Relaxed crystal structures

Na2MnFeO4 (P2/m), relaxed in r2SCAN+U:
{"group": "P2/m", "cell": {"a": 5.428, "b": 2.946, "c": 5.687, "beta": 110.53}, "sites": [["Mn", "1a", 0, 0, 0], ["Fe", "1e", 0.5, 0.5, 0], ["Na", "1f", 0, 0.5, 0.5], ["Na", "1g", 0.5, 0, 0.5], ["O", "2m", 0.2813, 0, 0.7875], ["O", "2n", 0.779, 0.5, 0.8079]]}

Li2MnVO4 (P2/m), relaxed in r2SCAN+U:
{"group": "P2/m", "cell": {"a": 5.242, "b": 2.978, "c": 5.102, "beta": 110.94}, "sites": [["Mn", "1a", 0, 0, 0], ["V", "1e", 0.5, 0.5, 0], ["Li", "1f", 0, 0.5, 0.5], ["Li", "1g", 0.5, 0, 0.5], ["O", "2m", 0.2731, 0, 0.7624], ["O", "2n", 0.726, 0.5, 0.7825]]}

K2MnVO4 (Pc), relaxed in r2SCAN+U:
{"group": "Pc", "cell": {"a": 5.589, "b": 5.619, "c": 10.005, "beta": 123.83}, "sites": [["K", "2a", 0.99, 0.216, 0], ["K", "2a", 0.2355, 0.2881, 0.7538], ["Mn", "2a", 0.7134, 0.2963, 0.2515], ["V", "2a", 0.4577, 0.1986, 0.5019], ["O", "2a", 0.1017, 0.2534, 0.4569], ["O", "2a", 0.4287, 0.2521, 0.3171], ["O", "2a", 0.5651, 0.1094, 0.0488], ["O", "2a", 0.6933, 0.3562, 0.6856]]}

Na2MnRuO4 (P2/m), relaxed in r2SCAN+U:
{"group": "P2/m", "cell": {"a": 5.376, "b": 3.137, "c": 5.587, "beta": 109.8}, "sites": [["Na", "1a", 0, 0, 0], ["Na", "1e", 0.5, 0.5, 0], ["Mn", "1f", 0, 0.5, 0.5], ["Ru", "1g", 0.5, 0, 0.5], ["O", "2m", 0.2532, 0, 0.6978], ["O", "2n", 0.2814, 0.5, 0.2898]]}

Na2MnRuO4 (P2/m), relaxed in HSE06:
{"group": "P2/m", "cell": {"a": 5.471, "b": 2.918, "c": 5.664, "beta": 109.57}, "sites": [["Na", "1a", 0, 0, 0], ["Na", "1e", 0.5, 0.5, 0], ["Mn", "1f", 0, 0.5, 0.5], ["Ru", "1g", 0.5, 0, 0.5], ["O", "2m", 0.2201, 0, 0.6854], ["O", "2n", 0.2708, 0.5, 0.2796]]}

Cs2LiMnO4 (Pmn21), relaxed in r2SCAN+U:
{"group": "Pmn2_1", "cell": {"a": 5.994, "b": 6.064, "c": 7.951}, "sites": [["Cs", "2a", 0, 0.1655, 0], ["Cs", "2a", 0, 0.6725, 0.2573], ["Li", "2a", 0, 0.7115, 0.7561], ["Mn", "2a", 0, 0.2145, 0.5117], ["O", "2a", 0, 0.4076, 0.6666], ["O", "2a", 0, 0.9572, 0.5935], ["O", "4b", 0.2311, 0.2497, 0.3924]]}

Cs2ZnMnO4 (Pc), relaxed in r2SCAN+U:
{"group": "Pc", "cell": {"a": 5.635, "b": 5.74, "c": 10.507, "beta": 121.76}, "sites": [["Cs", "2a", 0.99, 0.2628, 0], ["Cs", "2a", 0.2401, 0.2348, 0.7483], ["Zn", "2a", 0.7303, 0.2635, 0.2495], ["Mn", "2a", 0.4805, 0.238, 0.4977], ["O", "2a", 0.1126, 0.2441, 0.419], ["O", "2a", 0.4861, 0.2683, 0.3293], ["O", "2a", 0.6202, 0.0316, 0.0934], ["O", "2a", 0.6738, 0.4336, 0.6505]]}

Cs2ZnGeO4 (Pc), no spin, relaxed in r2SCAN+U:
{"group": "Pc", "cell": {"a": 5.809, "b": 5.912, "c": 10.24, "beta": 124.77}, "sites": [["Cs", "2a", 0.99, 0.2524, 0], ["Cs", "2a", 0.2435, 0.2488, 0.7552], ["Zn", "2a", 0.7421, 0.2515, 0.2522], ["Ge", "2a", 0.4903, 0.2475, 0.4981], ["O", "2a", 0.1363, 0.2487, 0.4333], ["O", "2a", 0.5029, 0.2533, 0.3298], ["O", "2a", 0.659, -0.0014, 0.1084], ["O", "2a", 0.6691, 0.4829, 0.6193]]}

K2MnRuO4 (P2/m), relaxed in r2SCAN+U:
{"group": "P2/m", "cell": {"a": 5.518, "b": 3.219, "c": 6.21, "beta": 108.56}, "sites": [["K", "1a", 0, 0, 0], ["K", "1e", 0.5, 0.5, 0], ["Mn", "1f", 0, 0.5, 0.5], ["Ru", "1g", 0.5, 0, 0.5], ["O", "2m", 0.2464, 0, 0.6687], ["O", "2n", 0.2932, 0.5, 0.3199]]}

Na2MnTcO4 (P2/m), relaxed in r2SCAN+U:
{"group": "P2/m", "cell": {"a": 5.459, "b": 3.115, "c": 5.642, "beta": 109.4}, "sites": [["Na", "1a", 0, 0, 0], ["Na", "1e", 0.5, 0.5, 0], ["Mn", "1f", 0, 0.5, 0.5], ["Tc", "1g", 0.5, 0, 0.5], ["O", "2m", 0.2544, 0, 0.7034], ["O", "2n", 0.2851, 0.5, 0.2905]]}

Na2MnRuO4 (C2/m), relaxed in r2SCAN+U:
{"group": "C2/m", "cell": {"a": 10.643, "b": 3.145, "c": 5.362, "beta": 99.16}, "sites": [["Mn", "2a", 0, 0, 0], ["Ru", "2d", 0, 0.5, 0.5], ["Na", "4i", 0.7458, 0, 0.2506], ["O", "4i", 0.6014, 0, 0.8467], ["O", "4i", 0.1035, 0, 0.3874]]}
